Relaxed crystal structures

Ca2SiS4 (Fd-3m), relaxed in r2SCAN:
{"group": "Fd-3m", "origin": 2, "cell": {"a": 10.796}, "sites": [["Si", "8a", 0.125, 0.125, 0.125], ["Ca", "16d", 0.5, 0.5, 0.5], ["S", "32e", 0.2403, 0.2403, 0.2403]]}
